Relaxed structures: I-4 ZnIn2Te4(100) on Fm-3m RbF(100)

2 cells of ZnIn2Te4(100) on 9 of RbF(100), with [001] along [011]; the film is strained by −3.7% and −4.3% in the plane and +4.1% along its normal. The learned potential PET-MAD placed the film on the substrate, for up to three pairs of terminations. DFT then relaxed up to 6 Å on each side of the interface, with the rest of the substrate held and the rest of the film rigid, and the same atoms of each slab alone.

The interface (63 F, 32 In, 63 Rb, 64 Te and 16 Zn atoms), relaxed in r2SCAN+rVV10:
238
Lattice="11.8542 0 0 0 11.8542 0 0 0 60.48" pbc="T T F"
Rb 0 0.001 7.226
Rb 3.952 0.001 7.226
Rb 7.903 0.001 7.226
Rb 0 3.952 7.226
Rb 3.952 3.952 7.226
Rb 7.903 3.952 7.226
Rb 0 7.904 7.226
Rb 3.952 7.904 7.226
Rb 7.903 7.904 7.226
F 1.975 1.975 7.279
F 5.927 1.975 7.279
F 9.878 1.975 7.279
F 1.975 5.927 7.279
F 5.927 5.927 7.279
F 9.878 5.927 7.279
F 1.975 9.878 7.279
F 5.927 9.878 7.279
F 9.878 9.878 7.279
F 0.001 0.005 10
F 3.952 0.005 10
F 7.903 0.005 10
Rb 1.985 1.984 10.03
Rb 5.937 1.984 10.03
Rb 9.888 1.984 10.03
F 0.001 3.956 10
F 3.952 3.956 10
F 7.903 3.956 10
Rb 1.985 5.936 10.03
Rb 5.937 5.936 10.03
Rb 9.888 5.936 10.03
F 0.001 7.907 10
F 3.952 7.907 10
F 7.903 7.907 10
Rb 1.985 9.887 10.03
Rb 5.937 9.887 10.03
Rb 9.888 9.887 10.03
Rb 0 0 12.826
Rb 3.951 0 12.826
Rb 7.903 0 12.826
F 1.976 1.976 12.826
F 5.927 1.976 12.826
F 9.879 1.976 12.826
Rb 0 3.951 12.826
Rb 3.951 3.951 12.826
Rb 7.903 3.951 12.826
F 1.976 5.927 12.826
F 5.927 5.927 12.826
F 9.879 5.927 12.826
Rb 0 7.903 12.826
Rb 3.951 7.903 12.826
Rb 7.903 7.903 12.826
F 1.976 9.879 12.826
F 5.927 9.879 12.826
F 9.879 9.879 12.826
F 0 0 15.62
F 3.951 0 15.62
F 7.903 0 15.62
Rb 1.976 1.976 15.62
Rb 5.927 1.976 15.62
Rb 9.879 1.976 15.62
F 0 3.951 15.62
F 3.951 3.951 15.62
F 7.903 3.951 15.62
Rb 1.976 5.927 15.62
Rb 5.927 5.927 15.62
Rb 9.879 5.927 15.62
F 0 7.903 15.62
F 3.951 7.903 15.62
F 7.903 7.903 15.62
Rb 1.976 9.879 15.62
Rb 5.927 9.879 15.62
Rb 9.879 9.879 15.62
Rb 0 0 18.414
Rb 3.951 0 18.414
Rb 7.903 0 18.414
F 1.976 1.976 18.414
F 5.927 1.976 18.414
F 9.879 1.976 18.414
Rb 0 3.951 18.414
Rb 3.951 3.951 18.414
Rb 7.903 3.951 18.414
F 1.976 5.927 18.414
F 5.927 5.927 18.414
F 9.879 5.927 18.414
Rb 0 7.903 18.414
Rb 3.951 7.903 18.414
Rb 7.903 7.903 18.414
F 1.976 9.879 18.414
F 5.927 9.879 18.414
F 9.879 9.879 18.414
Rb 1.972 1.964 21.191
Rb 5.943 1.974 21.214
Rb 9.877 1.964 21.226
F 3.955 3.942 21.196
F 7.913 3.945 21.236
F 11.85 3.934 21.235
Rb 1.96 5.921 21.181
Rb 5.935 5.918 21.188
Rb 9.896 5.916 21.219
F 3.957 7.891 21.212
F 7.908 7.898 21.213
F 11.853 7.904 21.233
Rb 1.981 9.873 21.197
Rb 5.925 9.862 21.241
Rb 9.884 9.875 21.204
F 3.974 11.849 21.212
F 11.853 11.846 21.218
F 7.891 11.838 21.261
F 1.983 1.973 23.909
Rb 3.924 3.97 23.933
F 1.933 5.919 23.89
F 5.939 5.905 23.91
F 1.991 9.875 23.916
F 9.873 9.871 23.946
Rb 3.956 0.004 23.994
F 5.944 1.995 23.982
F 9.863 1.95 23.98
Rb 7.934 3.971 24.044
F 9.904 5.925 23.973
Rb 0.006 7.922 24.048
Rb 3.915 7.852 23.999
Rb 7.934 7.864 23.969
Rb 0.005 11.849 24.002
Rb 0.002 3.923 24.065
F 5.923 9.843 24.059
Rb 7.921 11.821 24.068
Te 5.662 2.308 26.913
Te 2.389 5.579 27.027
Te 5.891 8.732 27.02
Te 2.125 11.26 27.14
In 3.983 3.914 28.48
In 3.958 9.922 28.62
Zn 1.503 0.624 29.239
Zn 1.579 6.519 29.218
In 6.53 7.334 29.233
In 6.516 1.377 29.29
Te 11.374 5.309 30.275
Te 11.338 11.235 30.311
Te 8.65 2.742 30.401
Te 8.656 8.652 30.421
Te 2.821 2.337 30.589
Te 5.34 5.334 30.629
Te 2.851 8.225 30.649
Te 5.297 11.316 30.778
In 9.99 0.99 32.133
In 1.125 3.932 32.124
Zn 7.037 3.965 32.13
In 10.011 6.905 32.126
In 1.129 9.854 32.122
Zn 7.042 9.877 32.132
Te 5.438 2.34 33.494
Te 5.438 8.267 33.494
Te 2.686 5.697 33.639
Te 2.686 11.624 33.639
Te 8.62 5.186 33.815
Te 8.62 11.113 33.815
Te 11.374 2.578 33.954
Te 11.374 8.505 33.954
Zn 1.093 0.982 35.34
In 7.044 0.989 35.332
In 4.072 3.952 35.319
Zn 1.093 6.91 35.34
In 7.044 6.916 35.332
In 4.072 9.879 35.319
Te 11.365 5.303 36.696
Te 11.365 11.23 36.696
Te 8.613 2.734 36.84
Te 8.613 8.661 36.84
Te 2.693 2.222 37.016
Te 2.693 8.149 37.016
Te 5.447 5.542 37.156
Te 5.447 11.469 37.156
In 9.999 0.989 38.521
Zn 7.02 3.946 38.541
In 1.117 3.953 38.534
In 9.999 6.916 38.521
In 1.117 9.88 38.534
Zn 7.02 9.873 38.541
Te 5.438 2.34 39.897
Te 5.438 8.267 39.897
Te 2.686 5.697 40.042
Te 2.686 11.624 40.042
Te 8.62 5.186 40.218
Te 8.62 11.113 40.218
Te 11.374 2.578 40.358
Te 11.374 8.505 40.358
Zn 1.093 0.982 41.743
In 7.044 0.989 41.735
In 4.072 3.952 41.722
Zn 1.093 6.91 41.743
In 7.044 6.916 41.735
In 4.072 9.879 41.722
Te 11.365 5.303 43.099
Te 11.365 11.23 43.099
Te 8.613 2.734 43.244
Te 8.613 8.661 43.244
Te 2.693 2.222 43.419
Te 2.693 8.149 43.419
Te 5.447 5.542 43.559
Te 5.447 11.469 43.559
In 9.999 0.989 44.924
Zn 7.02 3.946 44.944
In 1.117 3.953 44.937
In 9.999 6.916 44.924
In 1.117 9.88 44.937
Zn 7.02 9.873 44.944
Te 5.438 2.34 46.301
Te 5.438 8.267 46.301
Te 2.686 5.697 46.445
Te 2.686 11.624 46.445
Te 8.62 5.186 46.621
Te 8.62 11.113 46.621
Te 11.374 2.578 46.761
Te 11.374 8.505 46.761
Zn 1.11 0.98 48.145
In 7.053 1.008 48.136
In 4.08 3.96 48.111
Zn 1.11 6.908 48.145
In 7.053 6.935 48.136
In 4.08 9.887 48.111
Te 11.245 5.483 49.543
Te 11.245 11.41 49.543
Te 8.743 2.626 49.647
Te 8.743 8.553 49.647
Te 2.744 2.207 49.843
Te 2.744 8.134 49.843
Te 5.426 5.555 49.959
Te 5.426 11.482 49.959
In 0.648 3.564 51.003
In 0.648 9.491 51.003
Zn 7.436 4.325 51.055
Zn 7.436 10.252 51.055
In 9.873 0.96 51.687
In 9.873 6.887 51.687
Te 8.245 5.333 53.199
Te 8.245 11.26 53.199
Te 11.658 2.391 53.262
Te 11.658 8.318 53.262

The strained slab of I-4 ZnIn2Te4(100) alone (32 In, 64 Te and 16 Zn atoms), relaxed in r2SCAN+rVV10:
112
Lattice="11.8542 0 0 0 11.8542 0 0 0 40.32" pbc="T T F"
Te 5.745 2.54 7.028
Te 5.745 8.466 7.028
Te 2.301 5.522 7.087
Te 2.302 11.45 7.087
In 3.945 3.969 8.573
In 3.946 9.896 8.572
Zn 1.522 0.627 9.23
Zn 1.522 6.554 9.23
In 6.562 1.355 9.286
In 6.562 7.282 9.286
Te 11.36 5.308 10.317
Te 11.36 11.234 10.317
Te 8.66 2.733 10.441
Te 8.66 8.661 10.441
Te 2.823 2.323 10.64
Te 2.824 8.251 10.64
Te 5.316 5.361 10.737
Te 5.317 11.288 10.736
In 10.008 0.98 12.156
In 1.126 3.932 12.15
Zn 7.039 3.955 12.157
In 10.008 6.907 12.156
In 1.126 9.859 12.15
Zn 7.039 9.883 12.157
Te 5.44 2.338 13.52
Te 5.44 8.265 13.52
Te 2.688 5.696 13.665
Te 2.688 11.623 13.665
Te 8.622 5.184 13.841
Te 8.622 11.111 13.841
Te 11.376 2.577 13.981
Te 11.376 8.504 13.981
In 4.074 3.951 15.345
In 4.074 9.878 15.345
Zn 1.095 0.981 15.366
In 7.047 0.988 15.358
Zn 1.095 6.908 15.366
In 7.047 6.915 15.358
Te 11.367 5.302 16.722
Te 11.367 11.229 16.722
Te 8.615 2.733 16.867
Te 8.615 8.66 16.867
Te 2.695 2.221 17.043
Te 2.695 8.148 17.043
Te 5.449 5.54 17.182
Te 5.449 11.467 17.182
In 10.001 0.987 18.547
In 10.001 6.915 18.547
Zn 7.022 3.945 18.567
In 1.119 3.951 18.56
In 1.119 9.878 18.56
Zn 7.022 9.872 18.567
Te 5.44 2.338 19.924
Te 5.44 8.265 19.924
Te 2.688 5.696 20.068
Te 2.688 11.623 20.068
Te 8.622 5.184 20.244
Te 8.622 11.111 20.244
Te 11.376 2.577 20.384
Te 11.376 8.504 20.384
In 4.074 3.951 21.749
In 4.074 9.878 21.749
Zn 1.095 0.981 21.769
In 7.047 0.988 21.761
Zn 1.095 6.908 21.769
In 7.047 6.915 21.761
Te 11.367 5.302 23.125
Te 11.367 11.229 23.125
Te 8.615 2.733 23.27
Te 8.615 8.66 23.27
Te 2.695 2.221 23.446
Te 2.695 8.148 23.446
Te 5.449 5.54 23.585
Te 5.449 11.467 23.585
In 10.001 0.987 24.95
Zn 7.022 3.945 24.971
In 1.119 3.951 24.963
In 10.001 6.915 24.95
In 1.119 9.878 24.963
Zn 7.022 9.872 24.971
Te 5.44 2.338 26.327
Te 5.44 8.265 26.327
Te 2.688 5.696 26.471
Te 2.688 11.623 26.471
Te 8.622 5.184 26.647
Te 8.622 11.111 26.647
Te 11.376 2.577 26.787
Te 11.376 8.504 26.787
In 4.082 3.959 28.138
In 4.082 9.886 28.138
Zn 1.113 0.979 28.171
In 7.055 1.006 28.162
Zn 1.113 6.906 28.171
In 7.055 6.933 28.162
Te 11.247 5.482 29.569
Te 11.247 11.409 29.569
Te 8.745 2.625 29.673
Te 8.745 8.552 29.673
Te 2.746 2.205 29.869
Te 2.746 8.133 29.869
Te 5.429 5.554 29.985
Te 5.429 11.481 29.985
In 0.65 3.563 31.029
In 0.65 9.49 31.029
Zn 7.438 4.324 31.081
Zn 7.438 10.251 31.081
In 9.875 0.958 31.713
In 9.875 6.886 31.713
Te 8.247 5.332 33.225
Te 8.247 11.259 33.225
Te 11.66 2.39 33.288
Te 11.66 8.317 33.288
